Relaxed surfaces of Ni4SnGe3 (Imm2)

Miller indices refer to the conventional cell with roughly a = 3.7 Å, b = 9.9 Å, c = 6.4 Å. A slab's termination, or an adsorbate's site, needn't be the most stable one. Unless it was free, the lattice is the bulk crystal's, which may come from another functional.

A (011) slab (9 Ge, 12 Ni and 3 Sn atoms), relaxed in r2SCAN with the first 8 atoms held:
24
Lattice="3.7116 0 0 1.8558 5.8818 0 0 0 28.8332" pbc="T T F"
Ge 3.712 1.174 12.448
Ni 3.712 5.467 12.468
Sn 1.856 3.729 12.781
Ni 1.856 1.467 14.017
Ge 3.712 5.13 14.943
Ge 3.712 2.077 15.4
Ni 1.856 3.587 15.354
Ni 1.856 5.796 16.385
Ni 1.858 2.867 7.299
Ge 3.712 4.351 7.309
Sn 3.713 1.14 7.38
Ni 1.856 4.848 8.696
Ge 1.855 2.582 9.645
Ni 3.711 1.057 10.037
Ge 3.712 5.43 10.089
Ni 3.711 3.253 11.09
Ge 1.855 3.695 17.701
Ni 3.712 2.068 17.809
Sn 1.856 0.305 18.106
Ni 3.711 3.972 19.29
Ni 1.855 2.412 19.741
Ge 3.711 1.496 20.573
Ni 1.855 0.089 20.744
Ge 1.855 4.542 20.711

A (121) slab (12 Ge, 16 Ni and 4 Sn atoms), relaxed in r2SCAN with the first 14 atoms held:
32
Lattice="6.1677 0 0 -2.0759 6.9893 0 0 0 24.9286" pbc="T T F"
Sn 5.028 1.672 10.874
Ge 3.969 5.198 10.857
Ni -0.136 4.026 11.003
Ni 1.017 0.291 11.162
Ge 1.058 6.142 11.257
Ge 1.856 2.577 11.418
Ni 3.929 3.402 12.412
Ni 3.087 6.68 12.516
Ge 0.994 0.511 13.545
Sn -0.022 3.975 13.563
Ni 0.981 6.329 13.692
Ni 2.134 2.594 13.85
Ge 4.25 1.456 13.945
Ge 2.973 4.879 14.106
Sn 1.862 6.275 7.912
Ni 4.942 1.702 8.31
Ge 2.992 2.876 8.377
Ge -0.106 4.071 8.453
Ni 3.988 4.961 8.506
Ge 0.709 0.096 8.701
Ni 0.94 2.262 9.285
Ni 2.89 0.861 9.643
Ni 1.945 4.479 9.846
Ni -1.085 5.667 15.049
Ni 0.114 2.069 15.207
Ni 2.091 0.741 15.651
Ge 2.107 2.937 16.265
Ni 4.197 1.731 16.37
Ge -0.791 3.78 16.525
Ni 3.309 4.839 16.462
Ge 5.999 0.147 16.581
Sn 1.113 5.919 16.825

A (013) slab (18 Ge, 24 Ni and 6 Sn atoms), relaxed in r2SCAN with the first 21 atoms held:
48
Lattice="3.7116 0 0 1.8558 15.2512 0 0 0 26.9688" pbc="T T F"
Ni 1.856 6.738 11.072
Ge 3.712 13.201 11.234
Ni 1.856 9.167 11.269
Ge 3.712 5.338 11.64
Ni 1.856 11.719 11.806
Ge 1.856 2.527 12.197
Ni 1.856 14.022 12.603
Sn 3.712 10.198 12.704
Ni 3.712 1.224 13.119
Ni 3.712 3.653 13.316
Ge 1.856 7.687 13.281
Ge 3.712 15.075 13.688
Ni 3.712 6.205 13.853
Ge 1.856 12.264 14.244
Ni 3.712 8.508 14.65
Sn 1.856 4.684 14.751
Ni 3.712 10.961 15.166
Ge 3.712 2.172 15.328
Ni 3.712 13.39 15.364
Ge 1.856 9.561 15.735
Ni 1.856 0.691 15.9
Ge 1.856 8.895 7.547
Ni 3.712 7.488 7.881
Ge 1.856 13.537 8.44
Sn 1.856 5.881 8.538
Ni 3.712 9.794 8.602
Ni 3.712 12.261 9.045
Ni 3.712 14.67 9.298
Ge 3.712 3.366 9.368
Ge 1.856 10.892 9.538
Ni 1.856 1.989 9.83
Ge 3.712 7.997 10.21
Ni 1.856 4.312 10.54
Sn 3.712 0.488 10.641
Ge 3.712 6.719 16.338
Ni 1.856 3.005 16.673
Sn 1.856 14.362 16.802
Ni 1.856 5.433 17.185
Ni 1.856 7.873 17.305
Ge 3.712 11.804 17.438
Ni 3.712 1.691 17.67
Ge 3.712 4.082 17.742
Ni 1.856 10.34 17.902
Ge 1.856 1.034 18.734
Ni 1.856 12.634 18.7
Sn 3.712 8.811 18.798
Ni 1.856 14.994 19.313
Ge 3.712 13.595 19.716

A (001) slab (12 Ge, 16 Ni and 4 Sn atoms), relaxed in r2SCAN with the first 12 atoms held:
32
Lattice="3.7116 0 0 0 9.9499 0 0 0 25.7498" pbc="T T F"
Ni 0 3.671 11.142
Ni 0 6.279 11.142
Ni 0 1.253 11.448
Ni 0 8.696 11.448
Ge 1.856 0 12.293
Sn 1.856 4.975 12.334
Ge 0 2.636 13.416
Ge 0 7.314 13.416
Ni 1.856 1.304 14.28
Ni 1.856 8.646 14.28
Ni 1.856 3.722 14.586
Ni 1.856 6.228 14.586
Ge 0 2.616 7.523
Ge 0 7.334 7.523
Ni 1.856 1.321 8.103
Ni 1.856 8.629 8.103
Ni 1.856 3.722 8.377
Ni 1.856 6.228 8.377
Ge 0 4.975 9.09
Sn 0 0 9.181
Ge 1.856 2.345 10.337
Ge 1.856 7.605 10.337
Ge 0 4.975 15.34
Sn 0 0 15.424
Ge 1.856 2.334 16.612
Ge 1.856 7.616 16.612
Ni 0 3.691 17.262
Ni 0 6.259 17.262
Ni 0 1.24 17.656
Ni 0 8.71 17.656
Ge 1.856 0 18.326
Sn 1.856 4.975 18.482
